Relaxed surfaces of Ir2Ge5 (C2/c)

Miller indices refer to the conventional cell with roughly a = 12.9 Å, b = 6.3 Å, c = 6.1 Å, beta = 104.5°. A slab's termination, or an adsorbate's site, needn't be the most stable one. Unless it was free, the lattice is the bulk crystal's, which may come from another functional.

A (100) slab with H added as an adsorbate (20 Ge, 1 H and 8 Ir atoms), relaxed in RPBE with the first 14 atoms held:
29
Lattice="6.2015 0 0 0 6.3453 0 0 0 25.6958" pbc="T T F"
Ge 4.952 0.805 5.917
Ge 1.851 5.54 5.917
Ge 3.067 2.438 7.076
Ge 6.168 3.908 7.076
Ir 0.763 1.552 7.317
Ir 3.864 4.793 7.317
Ge 4.801 0.487 8.454
Ge 1.7 5.859 8.454
Ge 0.533 2.495 9.636
Ge 3.634 3.851 9.636
Ir 2.849 1.491 9.818
Ir 5.95 4.854 9.818
Ge 5.184 0.872 10.989
Ge 2.083 5.473 10.989
Ge 2.688 2.315 12.209
Ge 5.781 4.04 12.209
Ir 4.989 1.646 13.418
Ir 1.887 4.649 13.35
Ge 1.112 0.671 13.532
Ge 4.2 5.632 13.534
Ge 6.125 3.636 14.745
Ge 2.931 2.613 14.785
Ir 3.944 4.686 15.841
Ir 0.762 1.562 15.932
Ge 1.621 5.536 16.037
Ge 4.63 0.719 16.11
Ge 2.936 2.42 17.336
Ge 5.962 3.975 17.282
H 0.572 1.15 17.485

A (100) slab with H added as an adsorbate (20 Ge, 1 H and 8 Ir atoms), relaxed in RPBE with the first 14 atoms held:
29
Lattice="6.2015 0 0 0 6.3453 0 0 0 25.6958" pbc="T T F"
Ge 4.952 0.805 5.917
Ge 1.851 5.54 5.917
Ge 3.067 2.438 7.076
Ge 6.168 3.908 7.076
Ir 0.763 1.552 7.317
Ir 3.864 4.793 7.317
Ge 4.801 0.487 8.454
Ge 1.7 5.859 8.454
Ge 0.533 2.495 9.636
Ge 3.634 3.851 9.636
Ir 2.849 1.491 9.818
Ir 5.95 4.854 9.818
Ge 5.184 0.872 10.989
Ge 2.083 5.473 10.989
Ge 2.688 2.33 12.209
Ge 5.771 4.044 12.204
Ir 5.01 1.686 13.366
Ir 1.891 4.683 13.402
Ge 1.118 0.703 13.53
Ge 4.217 5.663 13.519
Ge 6.141 3.68 14.742
Ge 3.062 2.664 14.779
Ir 4.021 4.718 15.844
Ir 0.851 1.632 15.871
Ge 4.78 0.712 16.095
Ge 1.818 5.73 16.132
H 0.845 4.772 17.211
Ge 2.921 2.294 17.299
Ge 5.72 3.552 17.336

A (100) slab with CO added as an adsorbate (1 C, 20 Ge, 8 Ir and 1 O atoms), relaxed in RPBE with the first 14 atoms held:
30
Lattice="6.2015 0 0 0 6.3453 0 0 0 25.6958" pbc="T T F"
Ge 4.952 0.805 5.917
Ge 1.851 5.54 5.917
Ge 3.067 2.438 7.076
Ge 6.168 3.908 7.076
Ir 0.763 1.552 7.317
Ir 3.864 4.793 7.317
Ge 4.801 0.487 8.454
Ge 1.7 5.859 8.454
Ge 0.533 2.495 9.636
Ge 3.634 3.851 9.636
Ir 2.849 1.491 9.818
Ir 5.95 4.854 9.818
Ge 5.184 0.872 10.989
Ge 2.083 5.473 10.989
Ge 2.685 2.265 12.221
Ge 5.748 4.027 12.22
Ir 5.014 1.708 13.356
Ir 1.869 4.644 13.356
Ge 1.142 0.69 13.538
Ge 4.234 5.643 13.685
Ge 3.178 2.877 14.77
Ge 6.176 3.699 14.843
Ir 1.106 1.633 15.862
Ge 4.987 0.814 16.004
Ge 1.814 5.595 15.999
Ir 4.242 4.778 16.295
Ge 3.154 2.26 17.273
Ge 0.467 3.79 17.394
C 4.032 5.071 18.145
O 3.929 5.314 19.281

A (100) slab (20 Ge and 8 Ir atoms), relaxed in RPBE with the first 14 atoms held:
28
Lattice="6.2015 0 0 0 6.3453 0 0 0 25.6958" pbc="T T F"
Ge 4.952 0.805 5.917
Ge 1.851 5.54 5.917
Ge 3.067 2.438 7.076
Ge 6.168 3.908 7.076
Ir 0.763 1.552 7.317
Ir 3.864 4.793 7.317
Ge 4.801 0.487 8.454
Ge 1.7 5.859 8.454
Ge 0.533 2.495 9.636
Ge 3.634 3.851 9.636
Ir 2.849 1.491 9.818
Ir 5.95 4.854 9.818
Ge 5.184 0.872 10.989
Ge 2.083 5.473 10.989
Ge 2.674 2.313 12.204
Ge 5.773 4.037 12.206
Ir 5.009 1.68 13.377
Ir 1.907 4.67 13.377
Ge 1.123 0.684 13.549
Ge 4.223 5.666 13.55
Ge 3.055 2.685 14.736
Ge 6.157 3.665 14.738
Ir 0.886 1.623 15.871
Ir 3.987 4.725 15.872
Ge 4.786 0.735 16.116
Ge 1.685 5.614 16.119
Ge 2.891 2.379 17.272
Ge 5.99 3.971 17.276
